Relaxed structures: Fm-3m NaI(110) on Cmce P(010)

1 cell of NaI(110) on 2 of P(010), with [1-10] along [001]; the film is strained by +3.0% and −0.6% in the plane and −0.4% along its normal. The learned potential PET-MAD placed the film on the substrate, for up to three pairs of terminations. DFT then relaxed up to 6 Å on each side of the interface, with the rest of the substrate held and the rest of the film rigid, and the same atoms of each slab alone.

The interface (8 I, 8 Na and 40 P atoms), relaxed in r2SCAN+rVV10:
56
Lattice="0 4.4837 0 -6.5743 0 0 0 0 56" pbc="T T F"
P -3.295 0.436 6.885
P -0.008 0.436 6.885
P -4.939 1.893 6.892
P -1.651 1.893 6.892
P -4.938 2.674 8.982
P -1.651 2.674 8.982
P -3.296 4.137 8.977
P -0.009 4.137 8.977
P -4.931 0.387 12.197
P -1.644 0.387 12.197
P -3.287 1.855 12.197
P 0 1.855 12.197
P -3.287 2.629 14.308
P 0 2.629 14.308
P -4.931 4.097 14.308
P -1.644 4.097 14.308
P -3.287 0.387 17.527
P 0 0.387 17.527
P -4.931 1.855 17.527
P -1.644 1.855 17.527
P -4.931 2.629 19.638
P -1.644 2.629 19.638
P -3.287 4.097 19.638
P 0 4.097 19.638
P -4.931 0.387 22.857
P -1.644 0.387 22.857
P -3.287 1.855 22.857
P 0 1.855 22.857
P -3.287 2.629 24.968
P 0 2.629 24.968
P -4.931 4.097 24.968
P -1.644 4.097 24.968
P -6.573 0.358 28.163
P -3.289 0.368 28.178
P -4.933 1.839 28.156
P -1.641 1.833 28.177
P -4.932 2.6 30.285
P -1.644 2.608 30.295
P -6.572 4.079 30.293
P -3.291 4.074 30.295
Na -2.599 1.166 33.442
I -5.897 1.201 33.557
I -2.613 3.417 35.594
Na -5.901 3.435 35.68
I -5.903 1.185 37.933
Na -2.616 1.179 37.9
Na -5.905 3.424 40.157
I -2.618 3.424 40.157
I -5.905 1.182 42.404
Na -2.618 1.182 42.404
Na -5.905 3.424 44.652
I -2.618 3.424 44.652
I -5.906 1.184 46.87
Na -2.612 1.183 46.99
Na -5.903 3.427 48.924
I -2.616 3.422 49.162

The strained slab of Fm-3m NaI(110) alone (8 I and 8 Na atoms), relaxed in r2SCAN+rVV10:
16
Lattice="0 4.4837 0 -6.5743 0 0 0 0 28.8" pbc="T T F"
I -5.909 1.177 6.526
Na -2.625 1.184 6.78
Na -5.91 3.42 8.691
I -2.624 3.425 8.836
I -5.91 1.18 11.027
Na -2.623 1.181 11.072
Na -5.908 3.421 13.269
I -2.621 3.421 13.269
I -5.908 1.18 15.517
Na -2.621 1.18 15.517
Na -5.908 3.421 17.764
I -2.621 3.421 17.764
I -5.909 1.181 19.982
Na -2.615 1.18 20.103
Na -5.907 3.424 22.037
I -2.619 3.42 22.274
